Relaxed structures: R-3m CuCrO2(1-102) on F-43m BN(110)

3 cells of CuCrO2(1-102) on 6 of BN(110), with [1-10-1] along [1-1-1]; the film is strained by +4.9% and −0.7% in the plane and −1.8% along its normal. The learned potential PET-MAD placed the film on the substrate, for up to three pairs of terminations. DFT then relaxed up to 6 Å on each side of the interface, with the rest of the substrate held and the rest of the film rigid, and the same atoms of each slab alone.

The strained slab of R-3m CuCrO2(1-102) alone (24 Cr, 24 Cu and 48 O atoms), relaxed in r2SCAN+rVV10:
96
Lattice="5.1061 3.6106 0 -5.1061 7.2211 0 0 0 30.72" pbc="T T F"
O 2.202 3.692 6.734
O 0.5 6.099 6.734
O -1.202 8.506 6.734
Cr 4.005 3.162 7.14
Cr 2.303 5.569 7.14
Cr 0.601 7.976 7.14
Cu 0.726 2.648 7.156
Cu -0.976 5.055 7.156
Cu -2.678 7.462 7.156
O -0.812 1.561 7.414
O -2.514 3.968 7.414
O -4.216 6.375 7.414
O 3.829 3.04 9.037
O 2.127 5.447 9.037
O 0.425 7.854 9.037
Cu 2.318 1.972 9.411
Cu 0.616 4.379 9.411
Cr 4.042 4.995 9.393
Cu -1.086 6.786 9.411
Cr 2.339 7.402 9.394
Cr 0.637 9.809 9.394
O 0.826 0.918 9.827
O -0.876 3.325 9.827
O -2.578 5.732 9.827
O 3.716 4.768 11.335
O 2.014 7.175 11.335
O 0.312 9.582 11.335
Cr 0.511 0.693 11.777
Cr -1.191 3.1 11.777
Cu 2.212 3.704 11.778
Cr -2.893 5.507 11.777
Cu 0.51 6.111 11.778
Cu -1.192 8.518 11.778
O 0.677 2.668 12.25
O -1.025 5.075 12.25
O -2.727 7.482 12.25
O 0.089 0.348 13.689
O -1.613 2.755 13.689
O -3.315 5.162 13.689
Cr 0.256 2.319 14.163
Cu 3.659 2.923 14.164
Cr -1.446 4.726 14.163
Cu 1.957 5.33 14.164
Cr -3.148 7.133 14.163
Cu 0.255 7.737 14.164
O 2.125 1.886 14.637
O 0.423 4.293 14.637
O -1.279 6.7 14.637
O -0.166 1.973 16.076
O -1.868 4.38 16.076
O -3.57 6.787 16.076
Cr 1.704 1.537 16.55
Cr 0.002 3.944 16.55
Cr -1.7 6.351 16.55
Cu 3.405 4.548 16.551
Cu 1.703 6.955 16.551
Cu 0.001 9.362 16.551
O 1.871 3.511 17.024
O 0.169 5.919 17.024
O -1.533 8.326 17.024
O 1.282 1.192 18.463
O -0.42 3.599 18.463
O -2.122 6.006 18.463
Cr 1.45 3.162 18.936
Cu 4.853 3.767 18.938
Cr -0.252 5.569 18.936
Cu 3.151 6.174 18.938
Cr -1.954 7.977 18.936
Cu 1.449 8.581 18.938
O 3.318 2.73 19.41
O 1.616 5.137 19.41
O -0.086 7.544 19.41
O 1.127 2.959 20.893
O -0.575 5.366 20.893
O -2.277 7.773 20.893
Cu -0.372 1.9 21.285
Cr 3.013 2.492 21.345
Cu -2.074 4.307 21.285
Cr 1.311 4.899 21.345
Cu -3.776 6.714 21.285
Cr -0.391 7.306 21.345
O 3.227 4.45 21.693
O 1.525 6.857 21.693
O -0.177 9.264 21.693
O 2.787 2.331 23.346
O 1.085 4.738 23.346
O -0.617 7.145 23.346
Cu 1.232 1.234 23.649
Cu -0.47 3.641 23.649
Cr 3.1 4.365 23.612
Cu -2.172 6.048 23.649
Cr 1.398 6.772 23.612
Cr -0.304 9.179 23.612
O 4.835 3.787 24.111
O 3.133 6.194 24.111
O 1.431 8.601 24.111
